Relaxed point defects in Ag2SnTe2Se (Cmc21)

Each is one defect in a periodic cell, named by the atoms that it adds and removes. Nearby atoms may have rearranged, and its site needn't be the most stable one. Unless it was free, the lattice is the bulk crystal's, which may come from another functional.

Ag in place of one Se atom (Ag17Se7Sn8Te16, charge +1), loosely relaxed in r2SCAN+rVV10:
48
Lattice="0 -7.6246 7.2447 0 -7.6246 -7.2447 13.4554 0 0" pbc="T T T"
Te 2.236 -6.254 -4.67
Te 8.998 -10.066 -4.572
Se 6.7 -6.372 -4.621
Te 11.191 -6.266 -4.588
Te 4.492 -10.109 -4.544
Se 0.013 -10.024 -4.534
Ag 8.852 -5.042 -3.761
Ag 2.222 -8.791 -3.735
Sn 6.741 -8.819 -3.676
Ag 11.291 -8.809 -3.653
Ag 4.541 -5.063 -3.727
Sn 0.014 -5.204 -3.392
Se 13.453 -12.639 -1.014
Te 2.2 -8.965 -0.985
Se 6.723 -8.828 -0.997
Te 4.491 -5.065 -0.969
Te 8.984 -5.066 -0.994
Se 6.711 -1.193 -1.007
Te 9 -12.76 -0.904
Te 4.475 -12.696 -0.907
Te 11.243 -8.963 -0.917
Te 2.168 -1.388 -0.873
Te 11.293 -1.374 -0.802
Ag 0.026 -5.503 -0.653
Ag 2.131 -13.995 -0.164
Sn 6.724 -14.001 -0.056
Ag 11.369 -13.976 -0.067
Ag 8.856 -10.13 -0.05
Sn 6.739 -6.367 -0.079
Ag 8.86 -2.467 -0.079
Ag 4.572 -10.08 -0.011
Ag 4.567 -2.468 -0.049
Sn 0.008 -10.245 0.082
Sn 0.008 -2.872 0.056
Ag 2.516 -6.566 0.176
Ag 10.965 -6.526 0.198
Se 6.738 -6.36 2.598
Se 13.436 -10.358 2.699
Te 4.438 -10.043 2.731
Te 9.031 -10.022 2.7
Te 2.226 -6.266 2.835
Te 11.218 -6.286 2.868
Sn 6.735 -8.82 3.55
Ag 2.008 -8.93 3.63
Ag 4.642 -5.074 3.605
Ag 8.818 -5.022 3.608
Sn 13.45 -4.848 3.584
Ag 11.43 -8.929 3.716

Ag in place of one Se atom (Ag17Se7Sn8Te16, charge -1), relaxed in r2SCAN+rVV10:
48
Lattice="0 -7.6246 7.2447 0 -7.6246 -7.2447 13.4554 0 0" pbc="T T T"
Te 2.203 -6.202 -4.783
Te 11.29 -6.187 -4.668
Se 13.452 -10.189 -4.588
Te 4.452 -10.021 -4.572
Te 9.022 -10.014 -4.587
Se 6.737 -6.344 -4.625
Ag 2.091 -8.725 -3.766
Sn 6.738 -8.812 -3.723
Ag 11.373 -8.74 -3.697
Ag 4.512 -5.134 -3.725
Ag 8.941 -5.087 -3.723
Sn 0.067 -5.092 -3.381
Se 6.716 -8.892 -1.043
Te 2.109 -8.769 -0.991
Te 4.521 -5.021 -0.962
Te 8.925 -5.036 -0.96
Se 6.695 -1.104 -1.043
Te 4.379 -12.768 -0.902
Se 0.009 -12.655 -0.931
Te 11.337 -8.707 -0.922
Ag 0.014 -6.362 -0.864
Te 1.983 -1.784 -0.912
Te 9.086 -12.801 -0.845
Te 11.399 -1.708 -0.848
Ag 2.087 -14.362 -0.246
Ag 11.437 -14.305 -0.12
Sn 6.718 -13.911 -0.06
Ag 4.485 -10.101 -0.083
Ag 8.956 -10.105 -0.12
Sn 6.72 -6.417 -0.115
Ag 4.548 -2.374 -0.081
Ag 8.827 -2.371 -0.097
Sn 13.39 -3.546 0.037
Sn 13.446 -10.224 0.056
Ag 2.534 -6.387 0.309
Ag 10.976 -6.271 0.353
Se 0.004 -10.277 2.648
Se 6.748 -6.3 2.561
Te 4.492 -10.09 2.683
Te 8.975 -10.059 2.658
Te 2.261 -6.292 2.993
Te 11.182 -6.32 3.037
Sn 6.73 -8.753 3.506
Ag 2.109 -8.983 3.618
Ag 4.671 -4.964 3.607
Ag 11.367 -9.022 3.678
Ag 8.812 -4.931 3.669
Sn 13.444 -4.903 3.681

Ag in place of one Te atom (Ag17Se8Sn8Te15, charge +1), relaxed in r2SCAN+rVV10:
48
Lattice="0 -7.6246 7.2447 0 -7.6246 -7.2447 13.4554 0 0" pbc="T T T"
Se 13.369 -10.16 -4.579
Te 4.48 -9.997 -4.623
Se 6.822 -6.392 -4.637
Te 8.996 -10.144 -4.495
Te 11.353 -6.15 -4.433
Sn 6.763 -8.832 -3.677
Ag 11.256 -8.76 -3.663
Sn 0.434 -5.298 -3.722
Ag 8.909 -5.021 -3.651
Ag 2.122 -9.269 -3.498
Ag 5.017 -4.932 -3.473
Ag 2.649 -6.558 -2.68
Se 13.369 -12.628 -0.971
Se 6.755 -8.879 -1.007
Se 13.151 -4.996 -1.039
Se 6.765 -1.192 -1.042
Te 8.947 -12.784 -0.918
Te 11.192 -8.937 -0.901
Te 8.901 -5.12 -0.905
Te 2.231 -1.474 -0.856
Te 11.176 -1.261 -0.881
Te 4.396 -12.683 -0.792
Te 2.273 -8.857 -0.802
Te 4.345 -5.183 -0.827
Ag 2.064 -14.055 -0.602
Sn 6.68 -14.005 -0.072
Sn 6.684 -6.453 -0.058
Ag 4.705 -2.499 -0.116
Ag 8.877 -10.193 -0.031
Sn 13.422 -10.195 0.005
Sn 13.359 -2.633 -0.024
Ag 8.86 -2.505 0.008
Ag 11.272 -13.949 0.101
Ag 4.668 -10.067 0.06
Ag 11.167 -6.382 0.117
Ag 1.688 -6.216 0.089
Se 0.148 -10.367 2.624
Se 6.637 -6.36 2.608
Te 9.009 -10.038 2.704
Te 4.397 -10.078 2.785
Te 2.248 -6.202 2.768
Te 11.198 -6.43 2.851
Sn 6.714 -8.819 3.53
Ag 11.499 -9.113 3.631
Ag 2.019 -8.801 3.643
Ag 8.832 -5.152 3.571
Sn 13.393 -4.998 3.588
Ag 4.604 -4.938 3.685

Ag in place of one Sn atom (Ag17Se8Sn7Te16, charge -3), relaxed in r2SCAN+rVV10:
48
Lattice="0 -7.6246 7.2447 0 -7.6246 -7.2447 13.4554 0 0" pbc="T T T"
Te 8.971 -10.099 -4.574
Se 6.623 -6.402 -4.647
Te 2.216 -6.246 -4.552
Te 4.5 -10.123 -4.53
Se 13.43 -10.124 -4.547
Te 11.292 -6.116 -4.45
Ag 2.174 -8.805 -3.701
Sn 6.737 -8.834 -3.668
Ag 11.251 -8.719 -3.735
Ag 8.822 -5.292 -3.739
Ag 4.479 -5.125 -3.613
Ag 0.105 -4.903 -3.523
Te 11.215 -8.963 -0.957
Se 6.723 -8.891 -0.963
Te 9.007 -5.244 -0.977
Te 2.213 -1.393 -0.952
Se 6.749 -1.27 -1.009
Te 4.472 -12.812 -0.859
Te 8.994 -12.768 -0.884
Se 13.422 -12.651 -0.937
Te 2.244 -8.992 -0.944
Te 4.434 -5.188 -0.867
Se 0.003 -5.069 -0.916
Te 11.257 -1.36 -0.909
Sn 6.748 -14.071 -0.064
Sn 6.727 -6.406 -0.056
Ag 8.915 -2.622 -0.1
Ag 2.083 -14.052 -0.004
Ag 4.575 -10.18 0.041
Ag 8.89 -10.134 0.043
Ag 2.051 -6.419 0.046
Ag 11.394 -6.385 0.039
Sn 0.007 -2.729 0.017
Ag 4.589 -2.543 -0.042
Ag 11.295 -14.049 0.115
Sn 13.446 -10.183 0.069
Se 13.447 -10.137 2.608
Se 6.748 -6.359 2.606
Te 8.986 -10.203 2.79
Te 4.443 -10.116 2.792
Te 2.266 -6.167 2.782
Te 11.191 -6.246 2.778
Ag 2.061 -8.818 3.521
Sn 6.74 -8.845 3.536
Ag 11.342 -8.899 3.561
Ag 8.828 -5.049 3.635
Ag 4.685 -5.067 3.673
Sn 13.437 -4.932 3.658

Ag in place of one Sn atom (Ag17Se8Sn7Te16, charge -1, atomic moments summing to 1.4 μB), relaxed in r2SCAN+rVV10:
48
Lattice="0 -7.6246 7.2447 0 -7.6246 -7.2447 13.4554 0 0" pbc="T T T"
Se 6.721 -6.38 -4.613
Te 4.472 -10.1 -4.548
Te 8.98 -10.094 -4.545
Se 13.447 -10.148 -4.548
Te 2.159 -6.256 -4.537
Te 11.311 -6.259 -4.476
Ag 2.151 -8.826 -3.681
Sn 6.725 -8.836 -3.669
Ag 4.525 -5.16 -3.666
Ag 8.923 -5.138 -3.711
Ag 11.293 -8.837 -3.638
Ag 0.026 -4.913 -3.552
Se 6.71 -8.878 -0.991
Se 6.733 -1.26 -0.992
Te 4.46 -12.784 -0.883
Te 8.997 -12.798 -0.889
Se 13.453 -12.655 -0.942
Te 2.245 -8.963 -0.925
Te 11.19 -8.951 -0.886
Te 4.43 -5.195 -0.903
Te 9.009 -5.213 -0.941
Se 13.432 -5.037 -0.942
Te 2.219 -1.361 -0.931
Te 11.229 -1.341 -0.887
Sn 6.726 -14.051 -0.054
Sn 6.723 -6.409 -0.065
Ag 4.57 -2.568 -0.058
Ag 8.889 -2.6 -0.058
Ag 2.112 -14.028 0.015
Ag 4.575 -10.168 0.021
Ag 8.849 -10.178 -0.002
Sn 13.45 -10.188 0.044
Ag 2.025 -6.373 0.006
Sn -0.001 -2.69 0.009
Ag 11.339 -14.009 0.076
Ag 11.399 -6.361 0.054
Se 0.007 -10.183 2.609
Se 6.722 -6.415 2.623
Te 9.02 -10.095 2.747
Te 2.261 -6.221 2.743
Te 4.431 -10.123 2.767
Te 11.191 -6.259 2.786
Sn 6.723 -8.876 3.569
Ag 11.415 -8.88 3.608
Ag 2.052 -8.838 3.558
Ag 4.646 -5.065 3.627
Ag 8.814 -5.066 3.616
Sn 13.452 -4.971 3.643

Ag in place of one Sn atom (Ag17Se8Sn7Te16, charge -2, atomic moments summing to 0.7 μB), relaxed in r2SCAN+rVV10:
48
Lattice="0 -7.6246 7.2447 0 -7.6246 -7.2447 13.4554 0 0" pbc="T T T"
Se 13.416 -10.144 -4.555
Se 6.689 -6.365 -4.62
Te 4.478 -10.103 -4.531
Te 8.951 -10.123 -4.545
Te 2.1 -6.249 -4.546
Te 11.34 -6.199 -4.482
Ag 2.135 -8.816 -3.714
Sn 6.72 -8.826 -3.678
Ag 11.238 -8.777 -3.711
Ag 4.457 -5.168 -3.663
Ag 8.903 -5.207 -3.691
Ag 0.024 -4.839 -3.494
Se 13.444 -12.65 -0.96
Te 2.248 -8.986 -0.952
Se 6.716 -8.9 -0.993
Se 6.748 -1.274 -0.994
Te 4.455 -12.799 -0.857
Te 8.988 -12.789 -0.851
Te 11.211 -8.97 -0.938
Te 4.443 -5.191 -0.899
Te 9.003 -5.229 -0.934
Se 13.436 -5.066 -0.906
Te 2.22 -1.387 -0.95
Te 11.249 -1.362 -0.902
Sn 6.719 -6.429 -0.063
Ag 8.91 -2.605 -0.066
Sn 6.723 -14.067 -0.047
Ag 2.081 -14.045 0
Ag 4.572 -10.171 0.033
Ag 8.878 -10.144 0.012
Ag 2.059 -6.405 0.008
Sn 0.009 -2.714 0.012
Ag 4.58 -2.556 -0.042
Ag 11.329 -14.031 0.07
Sn 0.001 -10.187 0.052
Ag 11.38 -6.397 0.057
Se 0.046 -10.114 2.595
Se 6.745 -6.394 2.618
Te 2.282 -6.154 2.744
Te 4.455 -10.119 2.781
Te 9.004 -10.139 2.762
Te 11.195 -6.264 2.793
Ag 2.097 -8.784 3.532
Sn 6.738 -8.858 3.564
Ag 11.39 -8.911 3.585
Sn 13.446 -4.956 3.634
Ag 4.687 -5.059 3.663
Ag 8.837 -5.076 3.661

Sn in place of one Se atom (Ag16Se7Sn9Te16, charge -2), relaxed in r2SCAN+rVV10:
48
Lattice="0 -7.6246 7.2447 0 -7.6246 -7.2447 13.4554 0 0" pbc="T T T"
Te 2.163 -6.178 -4.711
Se 0.004 -10.093 -4.579
Se 6.718 -6.326 -4.569
Te 11.261 -6.191 -4.641
Te 4.474 -10.054 -4.49
Te 8.977 -10.051 -4.502
Ag 2.147 -8.705 -3.71
Ag 11.321 -8.749 -3.685
Sn 6.727 -8.775 -3.62
Ag 4.496 -5.121 -3.649
Ag 8.905 -5.082 -3.644
Sn 0.001 -4.966 -3.493
Se 13.416 -12.665 -1.064
Te 2.34 -9.26 -0.995
Se 6.74 -8.626 -1.002
Te 8.898 -12.755 -0.887
Te 4.557 -12.722 -0.873
Te 11.149 -9.149 -0.95
Te 4.123 -5.114 -0.939
Te 9.319 -5.139 -0.941
Te 2.216 -1.285 -0.876
Se 6.741 -1.348 -0.885
Te 11.309 -1.315 -0.846
Sn 0.006 -5.52 -0.697
Ag 2.129 -13.894 -0.205
Sn 6.723 -6.005 -0.186
Ag 11.29 -13.937 -0.123
Sn 6.72 -14.129 -0.004
Sn -0.001 -10.267 -0.021
Ag 8.679 -10.135 -0.006
Sn 0.049 -2.782 -0.03
Ag 4.539 -2.552 0.005
Ag 8.965 -2.563 -0.02
Ag 4.826 -10.104 0.066
Ag 2.263 -6.787 0.11
Ag 11.211 -6.698 0.233
Se 6.697 -6.417 2.507
Se 0.03 -10.178 2.604
Te 8.965 -10.078 2.711
Te 4.5 -10.09 2.77
Te 2.283 -6.207 2.803
Te 11.134 -6.289 2.926
Sn 13.427 -4.921 3.53
Ag 2.131 -8.868 3.625
Sn 6.74 -8.768 3.64
Ag 4.75 -5.03 3.636
Ag 8.68 -5.031 3.603
Ag 11.352 -8.992 3.657

Sn in place of one Ag atom (Ag15Se8Sn9Te16, charge +3), loosely relaxed in r2SCAN+rVV10:
48
Lattice="0 -7.6246 7.2447 0 -7.6246 -7.2447 13.4554 0 0" pbc="T T T"
Se 13.385 -10.18 -4.609
Se 6.75 -6.419 -4.589
Te 9.007 -10.097 -4.489
Te 11.144 -6.291 -4.54
Te 4.468 -10.132 -4.44
Te 2.244 -6.232 -4.425
Ag 2.074 -8.927 -3.744
Sn 13.307 -4.909 -3.692
Sn 6.738 -8.86 -3.626
Ag 11.316 -8.841 -3.565
Ag 4.723 -5.066 -3.612
Ag 8.822 -5.05 -3.629
Se 13.453 -12.654 -0.969
Te 2.227 -8.995 -0.995
Se 6.697 -8.898 -0.96
Se 0.04 -5.012 -1.036
Se 6.767 -1.28 -1.017
Te 8.972 -12.784 -0.912
Te 4.546 -12.727 -0.852
Te 9.003 -5.207 -0.905
Te 4.476 -5.145 -0.891
Te 2.326 -1.461 -0.873
Te 11.128 -1.357 -0.92
Te 11.137 -8.945 -0.84
Ag 2.133 -6.406 -0.127
Sn 6.815 -14.157 0.02
Sn 2.175 -14.009 -0.004
Ag 11.351 -14.019 -0.027
Ag 8.809 -10.197 0
Sn 13.429 -10.115 0.017
Sn 6.734 -6.447 -0.027
Ag 11.396 -6.318 -0.023
Ag 8.828 -2.629 0.041
Sn 13.344 -2.604 -0.001
Ag 4.537 -10.054 0.061
Ag 4.776 -2.595 0.099
Se 6.72 -6.372 2.644
Te 2.274 -6.234 2.617
Se 0.048 -10.085 2.677
Te 8.995 -10.091 2.727
Te 11.183 -6.272 2.713
Te 4.448 -10.097 2.785
Sn 6.74 -8.826 3.547
Sn 0.01 -5.043 3.507
Ag 11.326 -8.866 3.602
Ag 2.188 -8.744 3.637
Ag 4.583 -5.13 3.639
Ag 8.838 -5.085 3.606

Sn in place of one Ag atom (Ag15Se8Sn9Te16, charge +1), relaxed in r2SCAN+rVV10:
48
Lattice="0 -7.6246 7.2447 0 -7.6246 -7.2447 13.4554 0 0" pbc="T T T"
Se 13.394 -10.133 -4.67
Se 6.739 -6.396 -4.591
Te 8.987 -10.083 -4.502
Te 11.206 -6.266 -4.51
Te 4.486 -10.141 -4.43
Te 2.369 -6.279 -4.323
Ag 2.086 -8.974 -3.672
Sn 0.001 -4.978 -3.703
Ag 8.842 -5.05 -3.665
Ag 11.306 -8.864 -3.603
Sn 6.734 -8.838 -3.615
Ag 4.767 -4.944 -3.572
Se 13.145 -12.457 -1.103
Se 6.661 -8.929 -0.954
Se -0.001 -5.1 -1.032
Se 6.88 -1.227 -1.01
Te 8.999 -12.734 -0.875
Te 2.246 -9.027 -0.928
Te 11.126 -8.779 -0.881
Te 8.931 -5.16 -0.931
Te 2.475 -1.79 -0.936
Te 11.262 -1.345 -0.94
Te 4.446 -12.885 -0.814
Te 4.507 -5.147 -0.846
Sn 13.355 -10.078 -0.06
Ag 2.157 -6.416 -0.114
Sn 0.016 -2.672 -0.074
Sn 1.928 -14.225 -0.033
Sn 6.804 -14.079 0.001
Ag 11.292 -14.035 0.019
Ag 8.851 -10.112 -0.03
Sn 6.728 -6.47 -0.024
Ag 11.308 -6.195 0.032
Ag 8.949 -2.581 0.01
Ag 4.539 -10.238 0.057
Ag 4.999 -2.618 0.153
Se 0.079 -10.155 2.614
Se 6.694 -6.355 2.647
Te 9.013 -10.075 2.707
Te 11.112 -6.291 2.741
Te 2.163 -6.179 2.656
Te 4.454 -10.004 2.781
Sn 13.341 -4.947 3.517
Ag 11.392 -8.914 3.565
Sn 6.771 -8.797 3.559
Ag 8.79 -5.056 3.64
Ag 2.117 -8.694 3.671
Ag 4.53 -5.147 3.677
